Relaxed crystal structures

AuPSe (Pnma), relaxed in r2SCAN:
{"group": "Pnma", "cell": {"a": 12.59, "b": 3.648, "c": 5.79}, "sites": [["Au", "4c", 0.125, 0.25, 0.0977], ["P", "4c", -0.0001, 0.25, 0.3758], ["Se", "4c", 0.333, 0.25, 0.2671]]}

AuPS (Pnma), relaxed in r2SCAN:
{"group": "Pnma", "cell": {"a": 11.985, "b": 3.534, "c": 5.719}, "sites": [["Au", "4c", 0.1368, 0.25, 0.1064], ["P", "4c", -0.002, 0.25, 0.3714], ["S", "4c", 0.3367, 0.25, 0.2648]]}
